Relaxed structures: AuGa with Pt on 4 of 12 Au sites and Pb on 6 of 12 Ga sites

The cell and atoms relaxed within their starting symmetry. The learned potential PET-MAD chose the sites of any additives.

The crystal (Au8Ga6Pb6Pt4), relaxed in r2SCAN:
{"group": "P-1", "cell": {"a": 7.515, "b": 7.57, "c": 10.033, "alpha": 70.99, "beta": 70.07, "gamma": 74.73}, "sites": [["Au", "2i", 0.0496, 0.7897, 0.1419], ["Au", "2i", 0.0575, 0.8435, 0.6064], ["Au", "2i", 0.2058, 0.4745, 0.0141], ["Au", "2i", 0.3261, 0.1179, 0.4627], ["Ga", "2i", 0.0017, 0.3083, 0.5754], ["Ga", "2i", 0.1132, 0.5136, 0.7782], ["Ga", "2i", 0.4362, 0.7785, 0.4366], ["Pb", "2i", 0.2611, 0.9005, 0.8121], ["Pb", "2i", 0.2796, 0.0485, 0.1399], ["Pb", "2i", 0.4002, 0.5036, 0.211], ["Pt", "2i", 0.2819, 0.4846, 0.5189], ["Pt", "2i", 0.375, 0.2281, 0.8226]]}
